Relaxed point defects in VSeTe3Cu3 (R3m)

Each is one defect in a periodic cell, named by the atoms that it adds and removes. Nearby atoms may have rearranged, and its site needn't be the most stable one. Unless it was free, the lattice is the bulk crystal's, which may come from another functional.

One Cu vacancy (Cu23Se8Te24V8), relaxed in r2SCAN+rVV10:
63
Lattice="8.106 4.68 6.7585 -8.106 4.68 6.7585 0 -9.36 6.7585" pbc="T T T"
Cu 0 -2.299 1.681
Cu 2.006 1.139 1.713
Cu -1.984 1.158 1.687
Se 0.001 -0.005 2.343
V -4.049 2.339 3.377
Cu 4.038 0.049 5.03
Cu 0.006 -6.979 5.064
Cu -1.989 -3.532 5.067
Cu 1.994 -3.535 5.064
Cu -4.051 0.044 5.07
Cu -6.043 3.489 5.068
Cu 2.055 3.494 5.068
Se 0.002 -4.681 5.719
Se -4.048 2.344 5.721
Se 4.045 2.344 5.74
Te -1.962 -1.134 5.906
Te 1.961 -1.137 5.895
Te -0.003 2.252 5.897
V -4.056 -2.338 6.759
V 4.049 -2.339 6.757
V 0.013 4.672 6.76
Cu -6.049 -1.188 8.444
Cu 2.058 -1.201 8.446
Cu 6.044 -1.19 8.44
Cu 0.021 2.403 8.449
Cu 1.982 5.8 8.449
Cu -4.06 -4.636 8.451
Cu 4.069 -4.647 8.471
Cu -2.068 -1.186 8.451
Se -4.059 -2.336 9.106
Se 4.057 -2.338 9.101
Se -0.038 4.702 9.056
Te -3.96 4.695 9.243
Te -1.965 -5.802 9.287
Te 1.937 -5.799 9.274
Te -0.011 -2.417 9.287
Te -6.011 1.213 9.277
Te -2.079 1.216 9.279
Te 2.096 1.199 9.285
Te 6.016 1.207 9.28
Te 4.063 4.605 9.285
V 4.028 -7.006 10.148
V 0.002 -0.003 10.136
Cu 6.029 -5.862 11.788
Cu -2.058 -5.835 11.839
Cu -0.029 -2.32 11.839
Cu -1.99 1.149 11.827
Cu 1.989 1.146 11.828
Se -0.001 -0.007 12.479
Te -6.014 -3.474 12.671
Te 2.101 -3.463 12.655
Te 6.018 -3.47 12.654
Te -4.051 -0.075 12.671
Te 4.054 -0.074 12.664
Te 1.96 3.548 12.656
Te -1.976 3.553 12.652
Te -0.012 6.954 12.652
Te -2.074 -3.483 12.795
V 8.103 -4.677 13.516
Te -1.993 -1.258 16.001
Te 1.961 -1.148 16.038
Te -0.004 2.259 16.036
V 0.004 4.678 16.888
